Relaxed structures: P41212 Ti5Si4(001) on Fm-3m LaP(100)

2 cells of Ti5Si4(001) on 5 of LaP(100), with [1-10] along [01-3]; the film is strained by +1.3% and +1.3% in the plane and −0.5% along its normal. The learned potential PET-MAD placed the film on the substrate, for up to three pairs of terminations. DFT then relaxed up to 6 Å on each side of the interface, with the rest of the substrate held and the rest of the film rigid, and the same atoms of each slab alone.

The interface (40 La, 40 P, 32 Si and 40 Ti atoms), relaxed in r2SCAN+rVV10:
152
Lattice="4.2778 8.5556 0 -8.5556 4.2778 0 0 0 48" pbc="T T F"
P -0.001 0.009 6.886
La -2.137 2.151 6.937
P -4.279 4.287 6.886
P -0.001 4.287 6.886
La -6.415 6.429 6.937
La -2.137 6.429 6.937
La 2.141 6.429 6.937
P -4.279 8.565 6.886
P -0.001 8.565 6.886
La -2.137 10.707 6.937
P -2.145 2.144 9.848
P -6.423 6.421 9.848
P -2.145 6.422 9.848
P 2.133 6.421 9.848
P -2.145 10.699 9.848
La 0.003 0.008 9.88
La -4.275 4.286 9.88
La 0.003 4.286 9.88
La -4.275 8.564 9.88
La 0.003 8.564 9.88
P 0 0 12.86
La -2.139 2.139 12.86
P -4.278 4.278 12.86
P 0 4.278 12.86
La -6.417 6.417 12.86
La -2.139 6.417 12.86
La 2.139 6.417 12.86
P -4.278 8.556 12.86
P 0 8.556 12.86
La -2.139 10.694 12.86
La 0 0 15.885
P -2.139 2.139 15.885
La -4.278 4.278 15.885
La 0 4.278 15.885
P -6.417 6.417 15.885
P -2.139 6.417 15.885
P 2.139 6.417 15.885
La -4.278 8.556 15.885
La 0 8.556 15.885
P -2.139 10.694 15.885
P 0 0 18.91
La -2.139 2.139 18.91
P -4.278 4.278 18.91
P 0 4.278 18.91
La -6.417 6.417 18.91
La -2.139 6.417 18.91
La 2.139 6.417 18.91
P -4.278 8.556 18.91
P 0 8.556 18.91
La -2.139 10.694 18.91
La 0 0 21.935
P -2.139 2.139 21.935
La -4.278 4.278 21.935
La 0 4.278 21.935
P -6.417 6.417 21.935
P -2.139 6.417 21.935
P 2.139 6.417 21.935
La -4.278 8.556 21.935
La 0 8.556 21.935
P -2.139 10.694 21.935
La -2.101 2.105 24.793
P -4.242 4.258 24.935
P -0.013 4.267 24.886
La -6.433 6.39 24.888
La 2.157 6.406 24.939
La -2.139 6.461 24.925
P -4.283 8.54 25.003
P 0.048 8.585 24.985
La -2.136 10.643 24.965
P -4.282 12.797 25.043
La -4.099 4.117 27.765
La -0.292 4.361 27.751
P -6.783 6.442 27.772
P 2.131 6.359 27.974
P -2.361 6.507 28.012
La -4.591 8.403 28.033
La 0.311 8.641 27.99
P -1.934 10.553 28.144
La -4.043 12.564 28.11
P -1.829 1.913 29.182
Si -5.795 5.698 29.623
Si -0.92 6.668 29.698
Ti 0.307 2.666 30.214
Ti 1.45 5.581 30.205
Ti -5.152 3.289 30.251
Ti -2.066 9.213 30.281
Ti -3.389 6.3 30.769
Si -5.918 7.649 31.001
Ti 2.894 8.552 30.953
Si 0.336 9.677 31.034
Si -0.909 4.927 31.238
Si -3.24 11.485 31.242
Ti -2.417 3.025 31.638
Ti -4.489 9.466 31.824
Ti -6.709 5.195 31.9
Ti -0.246 7.385 31.918
Si -4.336 4.55 32.43
Si 2.079 6.673 32.471
Si -0.458 1.703 32.56
Si -2.602 8.027 32.558
Ti 0.846 4.138 32.945
Ti -1.36 10.598 32.924
Ti -4.94 7.027 33.332
Ti 1.477 9.19 33.308
Ti -2.188 5.633 33.716
Ti -4.338 12.085 33.744
Si -3.425 3.072 34.076
Si -5.569 9.48 34.126
Si -7.31 6.048 34.298
Si -0.896 8.192 34.299
Ti -5.337 4.627 34.805
Ti 1.07 6.768 34.827
Ti -1.108 2.481 34.885
Ti -3.25 8.887 34.875
Si -0.394 4.787 35.411
Si -2.533 11.203 35.411
Si -3.845 6.504 35.594
Si 2.571 8.643 35.594
Ti -6.404 7.819 35.969
Ti 0.013 9.958 35.969
Ti -2.884 4.174 36.353
Ti -5.023 10.591 36.353
Ti -7.899 4.813 36.75
Ti -1.483 6.952 36.75
Si -5.362 3.568 37.117
Si 1.055 5.707 37.117
Si -1.864 1.811 37.28
Si -4.003 8.228 37.28
Ti -0.461 3.786 37.84
Ti -2.6 10.202 37.84
Ti -4.728 5.863 37.907
Ti 1.689 8.002 37.907
Si -7.045 6.578 38.466
Si -0.628 8.716 38.466
Si -2.332 5.286 38.622
Si -4.471 11.703 38.622
Ti -3.671 2.728 38.867
Ti -5.81 9.145 38.867
Ti -6.448 4.126 39.416
Ti -0.031 6.265 39.416
Ti -0.665 1.269 39.667
Ti -2.804 7.686 39.667
Si 0.673 3.787 40.213
Si -1.466 10.203 40.213
Si -4.049 5.012 40.304
Si 2.368 7.151 40.304
Ti -5.937 6.546 40.791
Ti 0.48 8.685 40.791
Ti -1.636 4.388 40.87
Ti -3.775 10.805 40.87
Si -2.555 2.175 41.168
Si -4.694 8.591 41.168

The strained slab of P41212 Ti5Si4(001) alone (32 Si and 40 Ti atoms), relaxed in r2SCAN+rVV10:
72
Lattice="4.2778 8.5556 0 -8.5556 4.2778 0 0 0 25.6" pbc="T T F"
Si -7.34 4.457 6.999
Si -0.923 6.596 6.999
Ti 0.144 2.633 7.744
Ti -5.061 3.278 7.699
Ti 1.356 5.416 7.699
Ti -1.995 9.05 7.744
Ti -3.248 6.35 8.429
Si -6.012 7.514 8.376
Ti 3.169 8.489 8.429
Si 0.404 9.653 8.376
Si -0.985 4.916 8.675
Si -3.124 11.333 8.675
Ti -2.374 2.943 9.241
Ti -4.513 9.36 9.241
Ti -6.634 5.183 9.357
Ti -0.217 7.322 9.357
Si -4.303 4.488 9.855
Si 2.114 6.627 9.855
Si -0.402 1.662 10.044
Si -2.541 8.079 10.044
Ti 0.835 4.135 10.38
Ti -1.303 10.551 10.38
Ti -4.896 6.993 10.747
Ti 1.521 9.132 10.747
Ti -2.149 5.613 11.174
Ti -4.288 12.03 11.174
Si -3.401 3.026 11.557
Si -5.54 9.443 11.557
Si -7.266 6.029 11.758
Si -0.85 8.168 11.758
Ti -1.079 2.449 12.341
Ti -5.311 4.592 12.259
Ti 1.106 6.731 12.259
Ti -3.218 8.865 12.341
Si -0.365 4.756 12.863
Si -2.504 11.173 12.863
Si -3.816 6.474 13.046
Si 2.601 8.613 13.046
Ti -6.374 7.788 13.421
Ti 0.042 9.927 13.421
Ti -2.855 4.144 13.805
Ti -4.994 10.561 13.805
Ti -7.87 4.783 14.202
Ti -1.453 6.922 14.202
Si -5.332 3.537 14.569
Si 1.084 5.676 14.569
Si -1.835 1.781 14.732
Si -3.973 8.198 14.732
Ti -0.431 3.755 15.292
Ti -2.57 10.172 15.292
Ti -4.699 5.833 15.358
Ti 1.718 7.972 15.358
Si -7.015 6.547 15.918
Si -0.599 8.686 15.918
Si -2.302 5.255 16.074
Si -4.441 11.672 16.074
Ti -3.642 2.698 16.319
Ti -5.781 9.114 16.319
Ti -6.418 4.096 16.868
Ti -0.002 6.235 16.868
Ti -0.635 1.239 17.119
Ti -2.774 7.655 17.119
Si 0.702 3.756 17.665
Si -1.437 10.173 17.665
Si -4.019 4.981 17.756
Si 2.398 7.12 17.756
Ti -5.907 6.515 18.243
Ti 0.51 8.654 18.243
Ti -1.606 4.358 18.322
Ti -3.745 10.774 18.322
Si -2.525 2.144 18.619
Si -4.664 8.561 18.619

The interface (40 La, 40 P, 32 Si and 40 Ti atoms), relaxed in r2SCAN+rVV10:
152
Lattice="4.2778 8.5556 0 -8.5556 4.2778 0 0 0 48" pbc="T T F"
P -0.001 0.009 6.901
P -4.279 4.287 6.901
P -0.001 4.287 6.901
P -4.279 8.565 6.901
P -0.001 8.565 6.901
La -2.137 2.151 6.952
La -6.415 6.429 6.952
La -2.137 6.429 6.952
La 2.141 6.429 6.952
La -2.137 10.707 6.952
La 0.003 0.008 9.896
P -2.145 2.144 9.864
La -4.275 4.286 9.896
La 0.003 4.286 9.896
P -6.423 6.421 9.864
P -2.145 6.422 9.864
P 2.133 6.421 9.864
La -4.275 8.564 9.896
La 0.003 8.564 9.896
P -2.145 10.699 9.864
P 0 0 12.876
La -2.139 2.139 12.876
P -4.278 4.278 12.876
P 0 4.278 12.876
La -6.417 6.417 12.876
La -2.139 6.417 12.876
La 2.139 6.417 12.876
P -4.278 8.556 12.876
P 0 8.556 12.876
La -2.139 10.694 12.876
La 0 0 15.901
P -2.139 2.139 15.901
La -4.278 4.278 15.901
La 0 4.278 15.901
P -6.417 6.417 15.901
P -2.139 6.417 15.901
P 2.139 6.417 15.901
La -4.278 8.556 15.901
La 0 8.556 15.901
P -2.139 10.694 15.901
P 0 0 18.926
La -2.139 2.139 18.926
P -4.278 4.278 18.926
P 0 4.278 18.926
La -6.417 6.417 18.926
La -2.139 6.417 18.926
La 2.139 6.417 18.926
P -4.278 8.556 18.926
P 0 8.556 18.926
La -2.139 10.694 18.926
La 0 0 21.951
P -2.139 2.139 21.951
La -4.278 4.278 21.951
La 0 4.278 21.951
P -6.417 6.417 21.951
P -2.139 6.417 21.951
P 2.139 6.417 21.951
La -4.278 8.556 21.951
La 0 8.556 21.951
P -2.139 10.694 21.951
La -2.13 2.147 24.862
P -4.287 4.321 24.92
La -2.157 6.395 24.929
La 2.122 6.402 24.885
P -0.022 8.496 24.905
La -2.14 10.702 24.91
P -4.275 12.819 24.853
La -6.414 6.441 24.983
P -4.294 8.565 25.098
P 0.02 4.297 25.228
P -2.23 1.889 27.69
La -4.247 12.8 27.704
La -4.16 4.072 27.822
La -0.296 8.551 27.769
La -4.211 8.964 28.089
P -2.11 10.853 28.1
La -0.242 3.877 28.393
P -6.444 6.125 28.53
P -2.231 6.208 28.681
P 2.149 6.814 28.87
Ti -4.58 6.899 29.818
Ti 1.838 9.287 29.83
Ti -6.091 4.186 30.345
Ti 0.234 6.51 30.426
Si -2.199 7.72 30.439
Si -0.072 1.142 30.519
Si -5.867 9.339 30.704
Si -3.621 2.981 30.756
Ti -2.796 5.27 31.165
Ti -7.05 7.256 31.183
Ti 3.529 7.357 31.183
Ti -0.69 9.531 31.187
Si -0.493 4.522 31.825
Si -2.705 10.957 31.905
Si -5.148 5.875 32.028
Si 1.22 8.118 32.041
Ti -3.95 8.437 32.315
Ti -1.804 2.02 32.367
Ti -7.519 4.891 32.745
Ti -1.136 7.043 32.742
Ti 1.62 5.664 33.128
Ti -4.805 3.5 33.182
Si 0.406 3.074 33.514
Si -1.747 9.478 33.524
Si -3.459 6.041 33.68
Si 2.943 8.176 33.693
Ti -1.506 4.617 34.229
Ti -3.66 11.033 34.248
Ti -5.837 6.738 34.305
Ti 0.579 8.887 34.343
Si -2.993 2.646 34.825
Si -5.142 9.058 34.817
Si -6.452 4.365 35.016
Si -0.033 6.506 35.006
Ti -0.44 1.381 35.389
Ti -2.579 7.798 35.389
Ti 0.933 4.148 35.782
Ti -1.206 10.564 35.782
Ti -4.069 4.806 36.165
Ti 2.348 6.945 36.165
Si -1.527 3.537 36.523
Si -3.666 9.954 36.523
Si -6.609 6.068 36.731
Si -0.192 8.207 36.731
Ti -3.07 1.621 37.244
Ti -5.208 8.038 37.244
Ti -7.339 3.714 37.294
Ti -0.922 5.853 37.294
Si -3.228 6.559 37.882
Si 3.189 8.698 37.882
Si -4.923 3.137 38.022
Si 1.494 5.276 38.022
Ti 0.126 2.72 38.343
Ti -2.012 9.136 38.343
Ti -2.591 4.081 38.776
Ti -4.729 10.498 38.776
Ti -5.375 5.486 39.293
Ti 1.042 7.625 39.293
Si -2.032 1.558 39.579
Si -0.233 5.145 39.645
Si -4.171 7.975 39.579
Si -2.372 11.562 39.645
Ti -0.067 0.108 40.287
Ti -2.206 6.525 40.287
Ti -4.287 2.3 40.352
Ti 2.13 4.439 40.352
Si -7.344 6.453 40.775
Si -0.928 8.592 40.775
Ti -1.093 3.316 41.076
Ti -3.232 9.733 41.076
Si -3.438 4.517 41.176
Si 2.979 6.656 41.176

The strained slab of P41212 Ti5Si4(001) alone (32 Si and 40 Ti atoms), relaxed in r2SCAN+rVV10:
72
Lattice="4.2778 8.5556 0 -8.5556 4.2778 0 0 0 25.6" pbc="T T F"
Ti -4.607 7.136 7.139
Ti 1.81 9.275 7.139
Si 0.036 1.014 7.571
Si -2.103 7.431 7.571
Ti -5.998 4.268 7.734
Ti 0.419 6.407 7.734
Si -3.701 2.92 7.895
Si -5.84 9.337 7.895
Ti 1.409 2.973 8.437
Ti -0.73 9.39 8.437
Ti -2.87 5.186 8.553
Ti 3.547 7.324 8.553
Si -0.514 4.542 9.15
Si -2.653 10.959 9.15
Si -5.17 5.989 9.294
Si 1.247 8.128 9.294
Ti -1.796 1.988 9.539
Ti -3.935 8.404 9.539
Ti -7.539 4.89 10.014
Ti -1.122 7.029 10.014
Ti -4.798 3.555 10.445
Ti 1.619 5.694 10.445
Si 0.388 3.058 10.785
Si -1.751 9.474 10.785
Si -3.485 6.05 10.98
Si 2.932 8.189 10.98
Ti -1.529 4.618 11.503
Ti -3.668 11.035 11.503
Ti -5.85 6.746 11.606
Ti 0.566 8.885 11.606
Si -3.006 2.646 12.097
Si -5.145 9.063 12.097
Si -6.469 4.371 12.286
Si -0.052 6.509 12.286
Ti -0.449 1.385 12.664
Ti -2.588 7.801 12.664
Ti 0.925 4.151 13.057
Ti -1.214 10.568 13.057
Ti -4.077 4.809 13.44
Ti 2.339 6.948 13.44
Si -1.536 3.541 13.799
Si -3.675 9.957 13.799
Si -6.617 6.072 14.006
Si -0.201 8.21 14.006
Ti -3.078 1.624 14.519
Ti -5.217 8.041 14.519
Ti -7.347 3.717 14.569
Ti -0.931 5.856 14.569
Si -3.237 6.563 15.157
Si 3.18 8.701 15.157
Si -4.932 3.141 15.298
Si 1.485 5.279 15.298
Ti 0.118 2.723 15.618
Ti -2.021 9.139 15.618
Ti -2.599 4.084 16.051
Ti -4.738 10.501 16.051
Ti -5.384 5.489 16.568
Ti 1.033 7.628 16.568
Si -2.04 1.561 16.854
Si -0.241 5.148 16.92
Si -4.179 7.978 16.854
Si -2.38 11.565 16.92
Ti -0.075 0.111 17.562
Ti -4.296 2.303 17.627
Ti 2.121 4.442 17.627
Ti -2.214 6.528 17.562
Si -7.353 6.456 18.05
Si -0.937 8.595 18.05
Ti -1.102 3.319 18.352
Ti -3.241 9.736 18.352
Si -3.447 4.52 18.452
Si 2.97 6.659 18.452

The interface (40 La, 40 P, 32 Si and 40 Ti atoms), relaxed in r2SCAN+rVV10:
152
Lattice="4.2778 8.5556 0 -8.5556 4.2778 0 0 0 48" pbc="T T F"
P -0.001 0.009 6.831
P -4.279 4.287 6.831
P -0.001 4.287 6.831
P -4.279 8.565 6.831
P -0.001 8.565 6.831
La -2.137 2.151 6.882
La -6.415 6.429 6.882
La -2.137 6.429 6.882
La 2.141 6.429 6.882
La -2.137 10.707 6.882
La 0.003 0.008 9.825
P -2.145 2.144 9.793
La -4.275 4.286 9.825
La 0.003 4.286 9.825
P -6.423 6.421 9.793
P -2.145 6.422 9.793
P 2.133 6.421 9.793
La -4.275 8.564 9.825
La 0.003 8.564 9.825
P -2.145 10.699 9.793
P 0 0 12.805
La -2.139 2.139 12.805
P -4.278 4.278 12.805
P 0 4.278 12.805
La -6.417 6.417 12.805
La -2.139 6.417 12.805
La 2.139 6.417 12.805
P -4.278 8.556 12.805
P 0 8.556 12.805
La -2.139 10.694 12.805
La 0 0 15.83
P -2.139 2.139 15.83
La -4.278 4.278 15.83
La 0 4.278 15.83
P -6.417 6.417 15.83
P -2.139 6.417 15.83
P 2.139 6.417 15.83
La -4.278 8.556 15.83
La 0 8.556 15.83
P -2.139 10.694 15.83
P 0 0 18.855
La -2.139 2.139 18.855
P -4.278 4.278 18.855
P 0 4.278 18.855
La -6.417 6.417 18.855
La -2.139 6.417 18.855
La 2.139 6.417 18.855
P -4.278 8.556 18.855
P 0 8.556 18.855
La -2.139 10.694 18.855
La 0 0 21.88
P -2.139 2.139 21.88
La -4.278 4.278 21.88
La 0 4.278 21.88
P -6.417 6.417 21.88
P -2.139 6.417 21.88
P 2.139 6.417 21.88
La -4.278 8.556 21.88
La 0 8.556 21.88
P -2.139 10.694 21.88
La -6.404 6.438 24.815
P -4.253 8.551 24.839
P 4.239 8.553 24.782
La -2.179 2.133 24.884
P -4.266 4.258 24.934
P -0.027 4.296 24.933
La -2.135 6.397 24.867
La 2.124 6.416 24.883
La -2.133 10.676 24.892
P -0.015 8.531 25.002
La -8.51 4.348 27.607
P -6.434 6.434 27.715
La -4.299 8.53 27.726
La 0.151 4.221 27.865
La -4.509 4.295 27.862
La -0.077 8.4 28.044
P -2.28 10.692 28.088
P -2.109 2.139 28.24
P 2.251 6.382 28.168
P -2.277 6.265 28.398
Si -5.931 7.329 29.909
Si -3.537 1.803 30.024
Ti -2.227 4.138 30.022
Ti -4.259 10.882 29.955
Si -0.918 6.434 30.349
Si -7.451 4.619 30.471
Ti -5.613 2.967 30.629
Ti 1.263 5.239 30.604
Ti -3.354 7.156 30.687
Ti -1.266 1.005 30.753
Si -0.368 3.266 31.386
Si -2.628 9.524 31.389
Si -4.101 4.903 31.505
Si 2.465 7.188 31.553
Ti -0.043 8.424 31.835
Ti -6.495 6.2 32.102
Ti -5.07 9.033 32.156
Ti -2.939 2.633 32.314
Ti -1.636 5.35 32.72
Ti -3.674 11.741 32.727
Si 1.041 4.19 33.031
Si -1.14 10.536 33.014
Si -4.084 6.651 33.193
Si 2.314 8.854 33.223
Ti -0.519 2.247 33.766
Ti 1.627 6.478 33.834
Ti -2.688 8.618 33.769
Ti -4.814 4.293 33.857
Si -0.701 7.166 34.339
Si -7.131 5.004 34.384
Si -4.579 10.079 34.525
Si -2.428 3.695 34.564
Ti -5.854 7.554 34.888
Ti 0.549 9.71 34.899
Ti -0.068 4.666 35.312
Ti -2.207 11.082 35.312
Ti -2.863 6.078 35.694
Ti 3.554 8.217 35.694
Si 0.542 2.207 36.071
Si -1.596 8.623 36.071
Si -4.127 3.535 36.258
Si 2.29 5.674 36.258
Ti -6.094 4.94 36.747
Ti 0.323 7.079 36.747
Ti -1.768 2.824 36.845
Ti -3.907 9.241 36.845
Si -4.63 6.936 37.378
Si 1.787 9.075 37.378
Si -1.182 5.23 37.563
Si -3.321 11.647 37.563
Ti 1.358 3.896 37.91
Ti -0.781 10.312 37.91
Ti -0.016 1.139 38.336
Ti -2.155 7.555 38.336
Ti -3.564 4.788 38.788
Ti 2.853 6.927 38.788
Si -6.042 5.978 39.053
Si 0.374 8.117 39.053
Si -1.011 3.489 39.201
Si -3.149 9.906 39.201
Ti -2.515 1.563 39.802
Ti -4.653 7.98 39.802
Ti -6.819 3.759 39.902
Ti -0.402 5.898 39.902
Si -4.537 2.911 40.43
Si 1.88 5.05 40.43
Ti 0.856 2.593 40.642
Ti -1.283 9.01 40.642
Si -2.706 6.645 40.748
Si 3.711 8.784 40.748
Ti -4.906 5.408 41.211
Ti 1.511 7.547 41.211

The strained slab of P41212 Ti5Si4(001) alone (32 Si and 40 Ti atoms), relaxed in r2SCAN+rVV10:
72
Lattice="4.2778 8.5556 0 -8.5556 4.2778 0 0 0 25.6" pbc="T T F"
Si -3.417 1.754 7.083
Si -5.556 8.17 7.083
Ti -2.266 4.115 7.238
Ti -4.405 10.532 7.238
Si -7.522 4.275 7.537
Si -1.105 6.413 7.537
Ti -1.23 0.917 8.024
Ti -5.395 3.042 7.956
Ti 1.022 5.181 7.956
Ti -3.369 7.334 8.024
Si -0.437 3.199 8.644
Si -2.576 9.616 8.644
Si -4.068 5.005 8.74
Si 2.349 7.144 8.74
Ti -6.497 6.261 8.998
Ti -0.08 8.4 8.998
Ti -2.966 2.641 9.524
Ti -5.104 9.058 9.524
Ti -1.639 5.33 9.998
Ti -3.777 11.746 9.998
Si 1.006 4.123 10.287
Si -1.133 10.54 10.287
Si -4.148 6.677 10.44
Si 2.269 8.816 10.44
Ti -0.57 2.204 11.019
Ti -2.709 8.62 11.019
Ti -4.832 4.303 11.088
Ti 1.584 6.442 11.088
Si -7.141 5.033 11.572
Si -0.724 7.172 11.572
Si -2.459 3.678 11.799
Si -4.598 10.095 11.799
Ti -5.877 7.566 12.149
Ti 0.539 9.705 12.149
Ti -0.094 4.663 12.554
Ti -2.233 11.08 12.554
Ti -2.889 6.076 12.936
Ti 3.528 8.215 12.936
Si 0.517 2.204 13.312
Si -1.622 8.621 13.312
Si -4.152 3.533 13.5
Si 2.264 5.671 13.5
Ti -6.12 4.937 13.989
Ti 0.297 7.076 13.989
Ti -1.794 2.821 14.087
Ti -3.933 9.238 14.087
Si -4.655 6.933 14.62
Si 1.761 9.072 14.62
Si -1.207 5.227 14.805
Si -3.346 11.644 14.805
Ti 1.332 3.893 15.152
Ti -0.807 10.31 15.152
Ti -0.042 1.136 15.578
Ti -2.181 7.553 15.578
Ti -3.589 4.785 16.03
Ti 2.827 6.924 16.03
Si -6.068 5.975 16.296
Si 0.349 8.114 16.296
Si -1.036 3.486 16.443
Si -3.175 9.903 16.443
Ti -2.54 1.56 17.044
Ti -4.679 7.977 17.044
Ti -6.845 3.756 17.144
Ti -0.428 5.895 17.144
Si -4.563 2.908 17.672
Si 1.854 5.047 17.672
Ti 0.83 2.591 17.884
Ti -1.309 9.007 17.884
Si -2.732 6.642 17.99
Si 3.685 8.781 17.99
Ti -4.931 5.406 18.453
Ti 1.485 7.545 18.453
